Relaxed structures from a DFT study of the Si vacancy on Pt-terminated I4/mmm Pt2Si(101)

They can include metastable forms and reference structures, such as a clean host or a free molecule. Learned potentials proposed many of the starting structures, and made any amorphous part.

A slab (Pt48Si23), relaxed in r2SCAN with the first 24 atoms held:
71
Lattice="7.8876 -7.146 0 7.8876 7.146 0 0 0 23" pbc="T T F"
Pt 5.916 -4.035 6.5
Pt 9.86 -4.035 6.5
Pt 3.944 -0.462 6.5
Pt 7.888 -0.462 6.5
Pt 11.831 -0.462 6.5
Pt 5.916 3.111 6.5
Pt 9.86 3.111 6.5
Pt 7.888 6.684 6.5
Si 3.944 -2.793 7.322
Si 7.888 -2.793 7.322
Si 11.831 -2.793 7.322
Si 1.972 0.78 7.322
Si 5.916 0.78 7.322
Si 9.86 0.78 7.322
Si 13.803 0.78 7.322
Si 7.888 4.353 7.322
Pt 7.888 -5.124 8.144
Pt 1.972 -1.551 8.144
Pt 5.916 -1.551 8.144
Pt 9.86 -1.551 8.144
Pt 13.803 -1.551 8.144
Pt 3.944 2.022 8.144
Pt 7.888 2.022 8.144
Pt 11.831 2.022 8.144
Pt 3.926 -2.756 9.774
Pt 7.888 -2.763 9.771
Pt 11.849 -2.756 9.773
Pt 1.976 0.813 9.772
Pt 5.915 0.799 9.767
Pt 9.86 0.799 9.767
Pt 13.799 0.813 9.772
Pt 7.888 4.373 9.777
Si 7.887 -5.148 10.592
Si 1.947 -1.556 10.619
Si 5.909 -1.567 10.589
Si 9.867 -1.567 10.589
Si 13.829 -1.557 10.62
Si 3.947 2.006 10.585
Si 7.888 1.993 10.59
Si 11.828 2.006 10.586
Pt 5.908 -3.935 11.401
Pt 9.867 -3.935 11.401
Pt 3.935 -0.376 11.417
Pt 7.888 -0.381 11.42
Pt 11.841 -0.376 11.418
Pt 5.92 3.188 11.413
Pt 9.856 3.188 11.413
Pt 7.888 6.789 11.422
Pt 7.888 -5.192 12.977
Pt 1.89 -1.588 13.016
Pt 5.907 -1.61 13.007
Pt 9.869 -1.611 13.008
Pt 13.886 -1.589 13.018
Pt 3.933 1.972 12.993
Pt 7.888 1.953 13.007
Pt 11.843 1.972 12.995
Si 5.93 -4.039 13.935
Si 9.846 -4.039 13.937
Si 3.87 -0.455 13.927
Si 11.905 -0.456 13.928
Si 7.888 -0.444 13.94
Si 5.93 3.157 13.925
Si 9.847 3.156 13.926
Pt 3.931 -2.808 14.433
Pt 7.888 -2.815 14.446
Pt 11.846 -2.809 14.434
Pt 1.935 0.772 14.408
Pt 5.888 0.758 14.417
Pt 9.888 0.757 14.417
Pt 13.842 0.771 14.407
Pt 7.889 4.308 14.483

A slab (Pt48Si23), relaxed in r2SCAN with the first 24 atoms held:
71
Lattice="7.8876 -7.146 0 7.8876 7.146 0 0 0 23" pbc="T T F"
Pt 5.916 -4.035 6.5
Pt 9.86 -4.035 6.5
Pt 3.944 -0.462 6.5
Pt 7.888 -0.462 6.5
Pt 11.831 -0.462 6.5
Pt 5.916 3.111 6.5
Pt 9.86 3.111 6.5
Pt 7.888 6.684 6.5
Si 3.944 -2.793 7.322
Si 7.888 -2.793 7.322
Si 11.831 -2.793 7.322
Si 1.972 0.78 7.322
Si 5.916 0.78 7.322
Si 9.86 0.78 7.322
Si 13.803 0.78 7.322
Si 7.888 4.353 7.322
Pt 7.888 -5.124 8.144
Pt 1.972 -1.551 8.144
Pt 5.916 -1.551 8.144
Pt 9.86 -1.551 8.144
Pt 13.803 -1.551 8.144
Pt 3.944 2.022 8.144
Pt 7.888 2.022 8.144
Pt 11.831 2.022 8.144
Pt 3.934 -2.756 9.773
Pt 7.885 -2.751 9.778
Pt 11.845 -2.777 9.768
Pt 1.986 0.82 9.767
Pt 5.918 0.791 9.777
Pt 9.863 0.815 9.77
Pt 13.772 0.83 9.763
Pt 7.88 4.358 9.774
Si 7.885 -5.136 10.578
Si 1.948 -1.552 10.552
Si 5.908 -1.562 10.636
Si 9.869 -1.563 10.588
Si 13.8 -1.568 10.611
Si 3.951 1.993 10.598
Si 7.896 1.996 10.606
Si 11.81 2.014 10.616
Pt 7.838 6.808 11.336
Pt 5.91 -3.936 11.39
Pt 9.873 -3.939 11.401
Pt 3.94 -0.387 11.443
Pt 7.886 -0.378 11.439
Pt 11.835 -0.366 11.412
Pt 5.919 3.179 11.419
Pt 9.861 3.208 11.45
Pt 1.792 -1.505 12.87
Pt 7.929 -5.228 12.968
Pt 9.877 -1.616 13
Pt 13.883 -1.598 13.011
Pt 3.935 1.952 13.011
Pt 7.905 1.972 13.023
Pt 5.803 -1.702 13.108
Pt 11.857 2.09 13.066
Si 5.986 -4.05 13.864
Si 7.879 -0.468 13.936
Si 11.904 -0.452 13.907
Si 5.956 3.164 13.94
Si 9.861 -4.085 13.952
Si 3.888 -0.516 13.963
Si 9.94 3.174 13.987
Pt 7.908 -2.83 14.429
Pt 11.85 -2.822 14.425
Pt 5.905 0.738 14.404
Pt 9.906 0.759 14.395
Pt 13.832 0.779 14.381
Pt 1.943 0.701 14.456
Pt 7.942 4.343 14.472
Pt 2.658 -2.07 15.265

A slab (Pt48Si23), relaxed in r2SCAN with the first 24 atoms held:
71
Lattice="7.8876 -7.146 0 7.8876 7.146 0 0 0 23" pbc="T T F"
Pt 5.916 -4.035 6.5
Pt 9.86 -4.035 6.5
Pt 3.944 -0.462 6.5
Pt 7.888 -0.462 6.5
Pt 11.831 -0.462 6.5
Pt 5.916 3.111 6.5
Pt 9.86 3.111 6.5
Pt 7.888 6.684 6.5
Si 3.944 -2.793 7.322
Si 7.888 -2.793 7.322
Si 11.831 -2.793 7.322
Si 1.972 0.78 7.322
Si 5.916 0.78 7.322
Si 9.86 0.78 7.322
Si 13.803 0.78 7.322
Si 7.888 4.353 7.322
Pt 7.888 -5.124 8.144
Pt 1.972 -1.551 8.144
Pt 5.916 -1.551 8.144
Pt 9.86 -1.551 8.144
Pt 13.803 -1.551 8.144
Pt 3.944 2.022 8.144
Pt 7.888 2.022 8.144
Pt 11.831 2.022 8.144
Pt 3.926 -2.757 9.773
Pt 7.888 -2.764 9.77
Pt 11.85 -2.757 9.773
Pt 1.977 0.812 9.772
Pt 5.915 0.798 9.767
Pt 9.86 0.798 9.767
Pt 13.799 0.812 9.772
Pt 7.888 4.373 9.777
Si 7.888 -5.149 10.592
Si 1.946 -1.558 10.619
Si 5.909 -1.568 10.589
Si 9.867 -1.568 10.588
Si 13.829 -1.557 10.619
Si 3.947 2.005 10.585
Si 7.888 1.992 10.59
Si 11.829 2.005 10.585
Pt 5.908 -3.936 11.4
Pt 9.867 -3.936 11.4
Pt 3.935 -0.378 11.417
Pt 7.888 -0.382 11.419
Pt 11.841 -0.378 11.417
Pt 5.92 3.186 11.412
Pt 9.856 3.186 11.412
Pt 7.888 6.788 11.422
Pt 7.888 -5.192 12.977
Pt 1.89 -1.592 13.016
Pt 5.907 -1.612 13.007
Pt 9.869 -1.613 13.006
Pt 13.886 -1.592 13.016
Pt 3.933 1.97 12.993
Pt 7.888 1.952 13.005
Pt 11.843 1.97 12.992
Si 5.93 -4.041 13.936
Si 9.846 -4.042 13.935
Si 3.872 -0.459 13.926
Si 11.905 -0.459 13.926
Si 7.888 -0.445 13.94
Si 5.93 3.154 13.924
Si 9.846 3.154 13.924
Pt 3.93 -2.811 14.433
Pt 7.888 -2.816 14.445
Pt 11.846 -2.811 14.433
Pt 1.935 0.768 14.405
Pt 5.888 0.755 14.415
Pt 9.888 0.755 14.415
Pt 13.841 0.768 14.404
Pt 7.888 4.305 14.485

A slab (Pt48Si23), relaxed in r2SCAN with the first 24 atoms held:
71
Lattice="7.8876 -7.146 0 7.8876 7.146 0 0 0 23" pbc="T T F"
Pt 5.916 -4.035 6.5
Pt 9.86 -4.035 6.5
Pt 3.944 -0.462 6.5
Pt 7.888 -0.462 6.5
Pt 11.831 -0.462 6.5
Pt 5.916 3.111 6.5
Pt 9.86 3.111 6.5
Pt 7.888 6.684 6.5
Si 3.944 -2.793 7.322
Si 7.888 -2.793 7.322
Si 11.831 -2.793 7.322
Si 1.972 0.78 7.322
Si 5.916 0.78 7.322
Si 9.86 0.78 7.322
Si 13.803 0.78 7.322
Si 7.888 4.353 7.322
Pt 7.888 -5.124 8.144
Pt 1.972 -1.551 8.144
Pt 5.916 -1.551 8.144
Pt 9.86 -1.551 8.144
Pt 13.803 -1.551 8.144
Pt 3.944 2.022 8.144
Pt 7.888 2.022 8.144
Pt 11.831 2.022 8.144
Pt 7.898 -2.8 9.768
Pt 11.797 -2.769 9.764
Pt 3.958 -2.747 9.791
Pt 1.995 0.804 9.782
Pt 5.94 0.821 9.783
Pt 9.835 0.824 9.769
Pt 13.787 0.828 9.776
Pt 7.906 4.375 9.768
Si 13.789 -1.563 10.512
Si 7.897 -5.157 10.598
Si 1.993 -1.595 10.628
Si 9.818 -1.567 10.583
Si 5.958 -1.549 10.591
Si 3.968 2.017 10.604
Si 11.795 2.051 10.604
Si 7.91 2.012 10.651
Pt 5.936 -3.945 11.43
Pt 3.967 -0.358 11.448
Pt 11.777 -0.351 11.359
Pt 5.978 3.202 11.389
Pt 7.906 6.765 11.375
Pt 9.871 -3.972 11.453
Pt 7.908 -0.324 11.451
Pt 9.811 3.176 11.487
Pt 13.755 -1.532 12.83
Pt 7.885 -5.251 13.025
Pt 1.937 -1.687 13.03
Pt 5.976 -1.603 13.001
Pt 9.873 -1.645 13.009
Pt 4.07 2.048 13.025
Pt 11.78 2.022 13
Si 11.638 -0.257 13.905
Pt 9.486 0.976 13.922
Si 6.169 3.298 13.862
Si 7.963 6.697 13.884
Si 5.849 -4.07 13.95
Si 9.973 -4.017 13.972
Si 4.126 -0.334 13.961
Pt 8.479 3.339 14.035
Si 7.929 -0.67 14.083
Pt 6.268 0.938 14.14
Pt 3.959 -2.699 14.389
Pt 11.959 -2.682 14.448
Pt 13.732 0.686 14.447
Pt 2.084 0.75 14.382
Pt 7.901 -2.957 14.468
Pt 6.871 5.179 15.252

A slab (Pt48Si23), relaxed in r2SCAN with the first 24 atoms held:
71
Lattice="7.8876 -7.146 0 7.8876 7.146 0 0 0 23" pbc="T T F"
Pt 5.916 -4.035 6.5
Pt 9.86 -4.035 6.5
Pt 3.944 -0.462 6.5
Pt 7.888 -0.462 6.5
Pt 11.831 -0.462 6.5
Pt 5.916 3.111 6.5
Pt 9.86 3.111 6.5
Pt 7.888 6.684 6.5
Si 3.944 -2.793 7.322
Si 7.888 -2.793 7.322
Si 11.831 -2.793 7.322
Si 1.972 0.78 7.322
Si 5.916 0.78 7.322
Si 9.86 0.78 7.322
Si 13.803 0.78 7.322
Si 7.888 4.353 7.322
Pt 7.888 -5.124 8.144
Pt 1.972 -1.551 8.144
Pt 5.916 -1.551 8.144
Pt 9.86 -1.551 8.144
Pt 13.803 -1.551 8.144
Pt 3.944 2.022 8.144
Pt 7.888 2.022 8.144
Pt 11.831 2.022 8.144
Pt 3.926 -2.757 9.776
Pt 7.905 -2.757 9.776
Pt 11.835 -2.772 9.769
Pt 1.974 0.798 9.776
Pt 5.916 0.797 9.774
Pt 9.857 0.798 9.776
Pt 13.803 0.828 9.763
Pt 7.884 4.373 9.769
Si 13.803 -1.526 10.519
Si 7.893 -5.158 10.608
Si 1.942 -1.56 10.631
Si 5.916 -1.574 10.588
Si 9.889 -1.56 10.631
Si 3.94 1.997 10.589
Si 7.891 1.997 10.589
Si 11.826 1.988 10.608
Pt 5.916 -3.937 11.384
Pt 9.858 -3.949 11.402
Pt 3.932 -0.38 11.432
Pt 7.9 -0.38 11.432
Pt 11.836 -0.369 11.427
Pt 5.916 3.185 11.401
Pt 9.861 3.197 11.402
Pt 7.883 6.777 11.427
Pt 13.803 -1.59 12.867
Pt 7.858 -5.196 12.999
Pt 1.882 -1.623 13.044
Pt 5.915 -1.629 12.995
Pt 9.949 -1.623 13.044
Pt 11.861 1.95 13
Pt 3.917 1.997 12.999
Pt 7.914 1.997 12.999
Si 5.915 -4.026 13.935
Si 9.843 -3.997 13.934
Si 3.878 -0.468 13.932
Si 7.953 -0.469 13.932
Si 5.915 3.087 13.893
Si 9.876 3.149 13.934
Pt 13.804 0.668 14.312
Pt 5.915 0.727 14.367
Pt 1.954 0.783 14.378
Pt 9.877 0.783 14.378
Pt 3.941 -2.809 14.457
Pt 7.89 -2.809 14.457
Pt 11.953 -2.774 14.509
Pt 7.765 4.372 14.509
Si 13.803 -1.441 15.299

A slab (Pt48Si23), relaxed in r2SCAN with the first 24 atoms held:
71
Lattice="7.8876 -7.146 0 7.8876 7.146 0 0 0 23" pbc="T T F"
Pt 5.916 -4.035 6.5
Pt 9.86 -4.035 6.5
Pt 3.944 -0.462 6.5
Pt 7.888 -0.462 6.5
Pt 11.831 -0.462 6.5
Pt 5.916 3.111 6.5
Pt 9.86 3.111 6.5
Pt 7.888 6.684 6.5
Si 3.944 -2.793 7.322
Si 7.888 -2.793 7.322
Si 11.831 -2.793 7.322
Si 1.972 0.78 7.322
Si 5.916 0.78 7.322
Si 9.86 0.78 7.322
Si 13.803 0.78 7.322
Si 7.888 4.353 7.322
Pt 7.888 -5.124 8.144
Pt 1.972 -1.551 8.144
Pt 5.916 -1.551 8.144
Pt 9.86 -1.551 8.144
Pt 13.803 -1.551 8.144
Pt 3.944 2.022 8.144
Pt 7.888 2.022 8.144
Pt 11.831 2.022 8.144
Pt 3.92 -2.768 9.773
Pt 7.889 -2.779 9.77
Pt 11.834 -2.765 9.763
Pt 1.998 0.817 9.779
Pt 5.913 0.795 9.784
Pt 9.843 0.802 9.776
Pt 13.799 0.824 9.76
Pt 7.908 4.365 9.768
Si 13.833 -1.564 10.505
Si 7.9 -5.158 10.608
Si 1.955 -1.565 10.643
Si 5.903 -1.586 10.585
Si 9.865 -1.579 10.592
Si 3.974 2.014 10.623
Si 7.861 2 10.626
Si 11.817 2.005 10.593
Pt 5.91 -3.955 11.392
Pt 9.87 -3.948 11.403
Pt 3.931 -0.391 11.435
Pt 7.892 -0.407 11.419
Pt 11.838 -0.372 11.387
Pt 5.922 3.208 11.428
Pt 9.852 3.175 11.428
Pt 7.903 6.795 11.393
Pt 13.884 -1.582 12.841
Pt 7.867 -5.194 13.008
Pt 5.911 -1.651 12.989
Pt 9.916 -1.649 13.016
Pt 7.818 1.945 13.017
Pt 3.997 2.011 13.012
Pt 11.886 1.95 13.016
Pt 1.839 -1.612 13.052
Si 5.946 -4.025 13.943
Si 9.919 -4.032 13.934
Si 3.855 -0.463 13.92
Si 7.882 -0.44 13.919
Si 11.872 -0.442 13.892
Si 9.82 3.124 13.925
Pt 3.917 -2.825 14.412
Pt 7.92 -2.814 14.435
Pt 12.034 -2.767 14.435
Pt 5.86 0.666 14.411
Pt 1.965 0.802 14.404
Pt 9.872 0.751 14.401
Pt 7.716 4.243 14.355
Pt 13.87 0.646 14.475
Si 13.935 -1.581 15.328
